Relaxed structures from a DFT study of HF adsorbed on Si-terminated PtSi(011) (axes b < a < c)

They can include metastable forms and reference structures, such as a clean host or a free molecule. Learned potentials proposed many of the starting structures, and made any amorphous part.

A slab (FHPt48Si48), relaxed in rev-vdW-DF2 with the first 48 atoms held:
98
Lattice="13.2958 0 0 -5.9615 11.8844 0 0 0 25" pbc="T T F"
Si 6.135 1.099 6
Si 12.101 1.52 6
Si 1.321 4.07 6
Si 7.286 4.491 6
Si -3.494 7.041 6
Si 2.472 7.462 6
Si 4.988 10.012 6
Si -2.342 10.433 6
Pt 3.877 0.831 6.859
Pt 8.06 2.352 6.859
Pt -0.938 3.802 6.859
Pt 3.245 5.323 6.859
Pt 7.544 6.773 6.859
Pt -1.569 8.294 6.859
Pt 2.729 9.744 6.859
Pt 6.912 11.265 6.859
Pt 10.164 0.376 7.21
Pt 1.167 1.826 7.21
Pt 5.35 3.347 7.21
Pt 9.648 4.797 7.21
Pt 0.535 6.318 7.21
Pt 4.834 7.768 7.21
Pt -4.279 9.289 7.21
Pt 0.019 10.739 7.21
Si 7.906 0.108 8.069
Si 10.422 2.658 8.069
Si 3.091 3.079 8.069
Si 5.607 5.629 8.069
Si -1.723 6.051 8.069
Si 0.793 8.601 8.069
Si 6.758 9.022 8.069
Si -4.021 11.572 8.069
Si 4.608 0.151 9.099
Si 7.124 2.701 9.099
Si -0.206 3.122 9.099
Si 2.31 5.672 9.099
Si 8.275 6.093 9.099
Si -2.505 8.643 9.099
Si 3.461 9.065 9.099
Si 5.977 11.615 9.099
Pt 0.567 0.984 9.958
Pt 4.866 2.433 9.958
Pt 9.049 3.955 9.958
Pt 0.051 5.405 9.958
Pt 4.234 6.926 9.958
Pt 8.533 8.376 9.958
Pt -0.58 9.897 9.958
Pt 3.719 11.347 9.958
Pt 6.953 0.474 10.267
Pt 11.175 1.97 10.266
Pt 2.139 3.445 10.266
Pt 6.36 4.939 10.264
Pt -2.675 6.416 10.266
Pt 1.546 7.912 10.266
Pt 5.805 9.385 10.272
Pt -3.269 10.883 10.267
Si 2.844 1.302 11.12
Si 8.943 1.643 11.119
Si -1.97 4.273 11.12
Si 4.129 4.613 11.122
Si 6.522 7.241 11.112
Si -0.686 7.584 11.12
Si 1.697 10.216 11.118
Si 7.796 10.554 11.123
Si -0.437 1.23 12.29
Si 5.532 1.649 12.289
Si 8.044 4.204 12.288
Si 0.72 4.619 12.289
Si 3.229 7.173 12.286
Si 9.202 7.59 12.287
Si -1.584 10.143 12.288
Si 4.388 10.564 12.283
Pt 10.533 0.988 13.049
Pt 1.546 2.432 13.047
Pt 5.719 3.959 13.047
Pt 10.027 5.403 13.047
Pt 0.905 6.929 13.048
Pt -3.909 9.9 13.049
Pt 0.397 11.346 13.048
Pt 5.2 8.383 13.063
Pt 3.577 0.431 13.2
Pt 7.833 1.91 13.197
Pt -1.238 3.402 13.199
Pt 3.021 4.879 13.201
Pt 7.239 6.377 13.197
Pt -1.793 7.848 13.2
Pt 2.427 9.349 13.201
Pt 6.688 10.82 13.202
Si 1.296 0.175 14.163
Si 3.814 2.723 14.165
Si 9.776 3.149 14.165
Si -0.999 5.694 14.162
Si 4.962 6.116 14.164
Si 7.489 8.662 14.164
Si 0.148 9.087 14.165
Si 2.666 11.643 14.155
H 4.645 9.079 15.424
F 4.489 9.35 16.32

A slab (FHPt48Si48), relaxed in rev-vdW-DF2 with the first 48 atoms held:
98
Lattice="13.2958 0 0 -5.9615 11.8844 0 0 0 25" pbc="T T F"
Si 6.135 1.099 6
Si 12.101 1.52 6
Si 1.321 4.07 6
Si 7.286 4.491 6
Si -3.494 7.041 6
Si 2.472 7.462 6
Si 4.988 10.012 6
Si -2.342 10.433 6
Pt 3.877 0.831 6.859
Pt 8.06 2.352 6.859
Pt -0.938 3.802 6.859
Pt 3.245 5.323 6.859
Pt 7.544 6.773 6.859
Pt -1.569 8.294 6.859
Pt 2.729 9.744 6.859
Pt 6.912 11.265 6.859
Pt 10.164 0.376 7.21
Pt 1.167 1.826 7.21
Pt 5.35 3.347 7.21
Pt 9.648 4.797 7.21
Pt 0.535 6.318 7.21
Pt 4.834 7.768 7.21
Pt -4.279 9.289 7.21
Pt 0.019 10.739 7.21
Si 7.906 0.108 8.069
Si 10.422 2.658 8.069
Si 3.091 3.079 8.069
Si 5.607 5.629 8.069
Si -1.723 6.051 8.069
Si 0.793 8.601 8.069
Si 6.758 9.022 8.069
Si -4.021 11.572 8.069
Si 4.608 0.151 9.099
Si 7.124 2.701 9.099
Si -0.206 3.122 9.099
Si 2.31 5.672 9.099
Si 8.275 6.093 9.099
Si -2.505 8.643 9.099
Si 3.461 9.065 9.099
Si 5.977 11.615 9.099
Pt 0.567 0.984 9.958
Pt 4.866 2.433 9.958
Pt 9.049 3.955 9.958
Pt 0.051 5.405 9.958
Pt 4.234 6.926 9.958
Pt 8.533 8.376 9.958
Pt -0.58 9.897 9.958
Pt 3.719 11.347 9.958
Pt 6.953 0.472 10.267
Pt 11.175 1.972 10.266
Pt 2.139 3.444 10.266
Pt 6.361 4.942 10.267
Pt -2.677 6.414 10.264
Pt 1.545 7.912 10.272
Pt 5.806 9.386 10.266
Pt -3.268 10.884 10.266
Si 2.845 1.302 11.12
Si 8.944 1.641 11.121
Si -1.969 4.273 11.121
Si 4.129 4.612 11.118
Si 6.513 7.244 11.119
Si -0.693 7.59 11.112
Si 1.698 10.215 11.123
Si 7.796 10.554 11.12
Si -0.435 1.229 12.289
Si 5.535 1.646 12.289
Si 8.048 4.198 12.289
Si 0.723 4.617 12.286
Si 3.234 7.173 12.283
Si 9.205 7.589 12.288
Si -1.583 10.143 12.287
Si 4.388 10.56 12.29
Pt 10.535 0.987 13.047
Pt 1.546 2.43 13.048
Pt 5.722 3.956 13.048
Pt 10.029 5.401 13.047
Pt 5.215 8.372 13.049
Pt -3.907 9.899 13.047
Pt 0.399 11.344 13.049
Pt 0.921 6.921 13.062
Pt 3.578 0.431 13.199
Pt 7.837 1.905 13.2
Pt -1.235 3.403 13.201
Pt 3.027 4.875 13.201
Pt 7.25 6.372 13.197
Pt -1.786 7.844 13.197
Pt 2.432 9.344 13.202
Pt 6.69 10.818 13.2
Si 1.297 0.174 14.162
Si 3.815 2.72 14.165
Si 9.779 3.144 14.165
Si -1 5.692 14.164
Si 4.971 6.117 14.155
Si 7.486 8.665 14.165
Si 0.144 9.091 14.164
Si 2.669 11.636 14.163
H 1.758 6.677 15.427
F 2.057 6.637 16.326

A slab (FHPt48Si48), relaxed in rev-vdW-DF2 with the first 48 atoms held:
98
Lattice="13.2958 0 0 -5.9615 11.8844 0 0 0 25" pbc="T T F"
Si 6.135 1.099 6
Si 12.101 1.52 6
Si 1.321 4.07 6
Si 7.286 4.491 6
Si -3.494 7.041 6
Si 2.472 7.462 6
Si 4.988 10.012 6
Si -2.342 10.433 6
Pt 3.877 0.831 6.859
Pt 8.06 2.352 6.859
Pt -0.938 3.802 6.859
Pt 3.245 5.323 6.859
Pt 7.544 6.773 6.859
Pt -1.569 8.294 6.859
Pt 2.729 9.744 6.859
Pt 6.912 11.265 6.859
Pt 10.164 0.376 7.21
Pt 1.167 1.826 7.21
Pt 5.35 3.347 7.21
Pt 9.648 4.797 7.21
Pt 0.535 6.318 7.21
Pt 4.834 7.768 7.21
Pt -4.279 9.289 7.21
Pt 0.019 10.739 7.21
Si 7.906 0.108 8.069
Si 10.422 2.658 8.069
Si 3.091 3.079 8.069
Si 5.607 5.629 8.069
Si -1.723 6.051 8.069
Si 0.793 8.601 8.069
Si 6.758 9.022 8.069
Si -4.021 11.572 8.069
Si 4.608 0.151 9.099
Si 7.124 2.701 9.099
Si -0.206 3.122 9.099
Si 2.31 5.672 9.099
Si 8.275 6.093 9.099
Si -2.505 8.643 9.099
Si 3.461 9.065 9.099
Si 5.977 11.615 9.099
Pt 0.567 0.984 9.958
Pt 4.866 2.433 9.958
Pt 9.049 3.955 9.958
Pt 0.051 5.405 9.958
Pt 4.234 6.926 9.958
Pt 8.533 8.376 9.958
Pt -0.58 9.897 9.958
Pt 3.719 11.347 9.958
Pt 6.951 0.472 10.264
Pt 11.174 1.97 10.272
Pt 2.139 3.444 10.266
Pt 6.361 4.942 10.266
Pt -2.676 6.415 10.267
Pt 1.547 7.914 10.266
Pt 5.806 9.386 10.266
Pt -3.268 10.884 10.267
Si 2.846 1.302 11.119
Si 8.936 1.648 11.112
Si -1.969 4.272 11.123
Si 4.129 4.612 11.12
Si 6.513 7.244 11.12
Si -0.685 7.583 11.12
Si 1.698 10.215 11.121
Si 7.797 10.554 11.118
Si -0.433 1.23 12.283
Si 5.538 1.647 12.288
Si 8.046 4.2 12.287
Si 0.721 4.617 12.29
Si 3.232 7.171 12.289
Si 9.203 7.588 12.288
Si -1.58 10.14 12.289
Si 4.39 10.559 12.286
Pt 1.548 2.43 13.049
Pt 5.722 3.957 13.047
Pt 10.028 5.401 13.049
Pt 0.907 6.929 13.047
Pt 5.214 8.372 13.048
Pt -3.907 9.898 13.048
Pt 0.401 11.343 13.047
Pt 10.55 0.978 13.062
Pt 3.583 0.43 13.197
Pt 7.842 1.902 13.197
Pt -1.235 3.401 13.202
Pt 3.022 4.875 13.2
Pt 7.245 6.373 13.199
Pt -1.792 7.847 13.2
Pt 2.433 9.345 13.201
Pt 6.694 10.817 13.2
Si 1.304 0.175 14.155
Si 3.819 2.722 14.165
Si 9.773 3.148 14.164
Si -0.998 5.693 14.163
Si 4.964 6.116 14.162
Si 7.482 8.662 14.165
Si 0.15 9.086 14.165
Si 2.668 11.633 14.164
H 11.391 0.732 15.426
F 11.691 0.695 16.325

A slab (FHPt48Si48), relaxed in rev-vdW-DF2 with the first 48 atoms held:
98
Lattice="13.2958 0 0 -5.9615 11.8844 0 0 0 25" pbc="T T F"
Si 6.135 1.099 6
Si 12.101 1.52 6
Si 1.321 4.07 6
Si 7.286 4.491 6
Si -3.494 7.041 6
Si 2.472 7.462 6
Si 4.988 10.012 6
Si -2.342 10.433 6
Pt 3.877 0.831 6.859
Pt 8.06 2.352 6.859
Pt -0.938 3.802 6.859
Pt 3.245 5.323 6.859
Pt 7.544 6.773 6.859
Pt -1.569 8.294 6.859
Pt 2.729 9.744 6.859
Pt 6.912 11.265 6.859
Pt 10.164 0.376 7.21
Pt 1.167 1.826 7.21
Pt 5.35 3.347 7.21
Pt 9.648 4.797 7.21
Pt 0.535 6.318 7.21
Pt 4.834 7.768 7.21
Pt -4.279 9.289 7.21
Pt 0.019 10.739 7.21
Si 7.906 0.108 8.069
Si 10.422 2.658 8.069
Si 3.091 3.079 8.069
Si 5.607 5.629 8.069
Si -1.723 6.051 8.069
Si 0.793 8.601 8.069
Si 6.758 9.022 8.069
Si -4.021 11.572 8.069
Si 4.608 0.151 9.099
Si 7.124 2.701 9.099
Si -0.206 3.122 9.099
Si 2.31 5.672 9.099
Si 8.275 6.093 9.099
Si -2.505 8.643 9.099
Si 3.461 9.065 9.099
Si 5.977 11.615 9.099
Pt 0.567 0.984 9.958
Pt 4.866 2.433 9.958
Pt 9.049 3.955 9.958
Pt 0.051 5.405 9.958
Pt 4.234 6.926 9.958
Pt 8.533 8.376 9.958
Pt -0.58 9.897 9.958
Pt 3.719 11.347 9.958
Pt 6.953 0.474 10.267
Pt 11.175 1.97 10.266
Pt 2.139 3.445 10.266
Pt 6.36 4.94 10.264
Pt -2.675 6.416 10.266
Pt 1.546 7.912 10.266
Pt 5.806 9.385 10.272
Pt -3.269 10.883 10.267
Si 2.844 1.302 11.12
Si 8.943 1.643 11.119
Si -1.97 4.273 11.12
Si 4.129 4.612 11.121
Si 6.522 7.24 11.112
Si -0.685 7.584 11.12
Si 1.697 10.215 11.118
Si 7.795 10.554 11.123
Si -0.436 1.229 12.29
Si 5.532 1.648 12.289
Si 8.044 4.203 12.288
Si 0.72 4.618 12.289
Si 3.229 7.173 12.286
Si 9.202 7.59 12.287
Si -1.584 10.143 12.288
Si 4.388 10.564 12.283
Pt 10.533 0.988 13.049
Pt 1.546 2.432 13.047
Pt 5.719 3.959 13.047
Pt 10.027 5.403 13.047
Pt 0.905 6.929 13.048
Pt -3.909 9.9 13.049
Pt 0.397 11.345 13.048
Pt 5.2 8.383 13.062
Pt 3.577 0.431 13.2
Pt 7.834 1.909 13.197
Pt -1.238 3.402 13.2
Pt 3.021 4.879 13.201
Pt 7.239 6.377 13.197
Pt -1.793 7.848 13.199
Pt 2.427 9.348 13.201
Pt 6.688 10.82 13.202
Si 1.296 0.175 14.163
Si 3.814 2.723 14.165
Si 9.776 3.149 14.165
Si -0.999 5.694 14.163
Si 4.962 6.115 14.164
Si 7.488 8.662 14.164
Si 0.147 9.086 14.165
Si 2.666 11.643 14.155
H 4.61 9.013 15.428
F 4.445 9.259 16.329

A slab (FHPt48Si48), relaxed in rev-vdW-DF2 with the first 48 atoms held:
98
Lattice="13.2958 0 0 -5.9615 11.8844 0 0 0 25" pbc="T T F"
Si 6.135 1.099 6
Si 12.101 1.52 6
Si 1.321 4.07 6
Si 7.286 4.491 6
Si -3.494 7.041 6
Si 2.472 7.462 6
Si 4.988 10.012 6
Si -2.342 10.433 6
Pt 3.877 0.831 6.859
Pt 8.06 2.352 6.859
Pt -0.938 3.802 6.859
Pt 3.245 5.323 6.859
Pt 7.544 6.773 6.859
Pt -1.569 8.294 6.859
Pt 2.729 9.744 6.859
Pt 6.912 11.265 6.859
Pt 10.164 0.376 7.21
Pt 1.167 1.826 7.21
Pt 5.35 3.347 7.21
Pt 9.648 4.797 7.21
Pt 0.535 6.318 7.21
Pt 4.834 7.768 7.21
Pt -4.279 9.289 7.21
Pt 0.019 10.739 7.21
Si 7.906 0.108 8.069
Si 10.422 2.658 8.069
Si 3.091 3.079 8.069
Si 5.607 5.629 8.069
Si -1.723 6.051 8.069
Si 0.793 8.601 8.069
Si 6.758 9.022 8.069
Si -4.021 11.572 8.069
Si 4.608 0.151 9.099
Si 7.124 2.701 9.099
Si -0.206 3.122 9.099
Si 2.31 5.672 9.099
Si 8.275 6.093 9.099
Si -2.505 8.643 9.099
Si 3.461 9.065 9.099
Si 5.977 11.615 9.099
Pt 0.567 0.984 9.958
Pt 4.866 2.433 9.958
Pt 9.049 3.955 9.958
Pt 0.051 5.405 9.958
Pt 4.234 6.926 9.958
Pt 8.533 8.376 9.958
Pt -0.58 9.897 9.958
Pt 3.719 11.347 9.958
Pt 6.953 0.473 10.266
Pt 11.175 1.971 10.266
Pt 2.139 3.443 10.267
Pt 6.361 4.943 10.266
Pt -2.676 6.415 10.266
Pt 1.547 7.913 10.267
Pt 5.804 9.386 10.264
Pt -3.27 10.883 10.272
Si 2.845 1.301 11.123
Si 8.943 1.641 11.12
Si -1.969 4.273 11.12
Si 4.129 4.612 11.121
Si 6.512 7.244 11.121
Si -0.685 7.583 11.118
Si 1.699 10.215 11.119
Si 7.788 10.561 11.112
Si -0.436 1.229 12.287
Si 5.536 1.647 12.29
Si 8.046 4.2 12.289
Si 0.721 4.618 12.289
Si 3.234 7.169 12.289
Si 9.204 7.588 12.286
Si -1.58 10.144 12.283
Si 4.391 10.561 12.288
Pt 10.536 0.986 13.047
Pt 1.547 2.43 13.049
Pt 5.721 3.958 13.047
Pt 10.028 5.401 13.048
Pt 0.908 6.928 13.048
Pt 5.215 8.372 13.047
Pt 0.401 11.343 13.049
Pt -3.893 9.892 13.062
Pt 3.579 0.43 13.202
Pt 7.837 1.904 13.2
Pt -1.236 3.402 13.199
Pt 3.022 4.876 13.2
Pt 7.247 6.374 13.201
Pt -1.787 7.846 13.201
Pt 2.435 9.344 13.197
Pt 6.695 10.816 13.197
Si 1.292 0.178 14.164
Si 3.817 2.722 14.163
Si 9.778 3.145 14.163
Si -0.999 5.692 14.165
Si 4.964 6.115 14.165
Si 7.482 8.662 14.163
Si 0.156 9.088 14.155
Si 2.672 11.636 14.165
H -3.065 9.657 15.425
F -2.768 9.619 16.326
